Relaxed surfaces of SiLa4O2 (R-3m)

Miller indices refer to the conventional cell with roughly a = 3.9 Å, c = 37.1 Å. A slab's termination, or an adsorbate's site, needn't be the most stable one. Unless it was free, the lattice is the bulk crystal's, which may come from another functional.

A (0001) slab (4 La, 2 O and 1 Si atoms, net moment 2.7 μB), relaxed in r2SCAN+rVV10:
7
Lattice="3.7905 0 0 -1.8953 3.2827 0 0 0 25.5217" pbc="T T F"
La 0 0 7.829
O 1.895 1.094 9.19
La 0 2.188 10.643
Si 0 0 12.761
La 1.895 1.094 14.879
O 0 2.188 16.331
La 0 0 17.692
